Relaxed point defects in Ba3Fe2O7 (Ccce)

Each is one defect in a periodic cell, named by the atoms that it adds and removes. Nearby atoms may have rearranged, and its site needn't be the most stable one. Unless it was free, the lattice is the bulk crystal's, which may come from another functional.

One O vacancy (Ba24Fe16O55, net moment 66 μB), relaxed in r2SCAN+U:
95
Lattice="11.4207 0 0 2.8552 -10.3844 5.7102 0 -20.7688 0" pbc="T T T"
O 7.115 -3.262 0.025
O 1.544 -17.543 0.102
O 7.273 -17.532 0.139
O 4.208 -13.616 0.07
O 9.883 -13.627 0.122
O 4.39 -7.152 0.131
O 1.339 -3.226 0.087
Ba 2.861 -22.185 1.431
Ba 8.587 -22.164 1.449
O 5.751 -22.116 1.394
O 11.413 -22.111 1.399
O 2.853 -19.441 1.439
Ba 5.727 -19.35 1.417
Ba 11.433 -19.371 1.41
Fe 2.862 -17.537 1.422
Fe 8.595 -17.52 1.45
O 2.849 -15.604 1.447
Ba 5.708 -15.579 1.419
Ba 11.426 -15.576 1.37
Fe 2.833 -13.611 1.427
Fe 8.561 -13.62 1.433
Ba 5.697 -11.801 1.426
Ba 11.409 -11.779 1.408
O 11.37 -9.065 1.367
Ba 2.831 -8.971 1.434
O 5.724 -9.046 1.423
Ba 8.562 -8.988 1.435
Fe 5.688 -7.155 1.45
Fe 11.408 -7.15 1.413
Ba 2.853 -5.191 1.432
O 5.733 -5.177 1.416
O 11.413 -5.163 1.4
Fe 5.741 -3.238 1.419
Fe 11.428 -3.238 1.424
O 8.609 -19.4 1.48
O 8.587 -15.592 1.456
O 2.813 -11.693 1.472
O 8.571 -11.734 1.451
Ba 8.567 -5.186 1.479
O 4.41 -23.991 2.746
O 10.1 -24.004 2.739
O 7.24 -13.621 2.74
O 4.196 -17.55 2.759
O 9.975 -17.494 2.84
O 7.033 -7.155 2.756
O 12.786 -7.137 2.779
O 7.249 -23.993 2.949
O 12.816 -13.662 2.879
O 9.888 -7.145 2.92
O 1.553 -24.006 2.951
O 7.032 -17.544 2.982
O 12.705 -17.488 2.986
O 10.113 -13.678 3.003
O 4.368 -13.612 2.957
O 4.194 -7.151 2.957
Fe 2.845 -27.93 4.261
Fe 8.543 -27.919 4.252
Ba 5.713 -25.958 4.291
O 8.566 -25.987 4.271
Ba 11.422 -25.961 4.276
O 2.874 -25.931 4.292
Fe 2.875 -24.003 4.278
Fe 8.541 -23.991 4.308
Ba 5.716 -22.183 4.291
Ba 11.419 -22.225 4.278
O 2.875 -22.11 4.28
O 8.564 -22.085 4.28
O 11.404 -19.633 4.274
Ba 2.862 -19.377 4.272
O 5.704 -19.44 4.29
Ba 8.552 -19.361 4.3
Fe 11.428 -17.752 4.292
Fe 5.68 -17.546 4.266
Ba 2.904 -15.574 4.277
O 5.705 -15.579 4.284
Ba 8.496 -15.577 4.292
Fe 5.687 -13.608 4.295
Fe 11.426 -13.395 4.269
Ba 2.861 -11.779 4.284
Ba 8.549 -11.787 4.279
O 5.707 -11.714 4.274
O 11.399 -11.516 4.296
O 2.878 -9.066 4.291
Ba 5.705 -8.973 4.29
O 8.565 -9.042 4.276
Ba 11.422 -8.924 4.276
O 7.252 -27.928 5.606
O 12.977 -27.913 5.618
O 4.2 -23.996 5.636
O 9.877 -24.011 5.61
O 4.359 -17.539 5.602
O 10.125 -17.477 5.566
O 12.7 -13.671 5.569
O 7.034 -13.608 5.594
O 12.812 -17.482 5.67
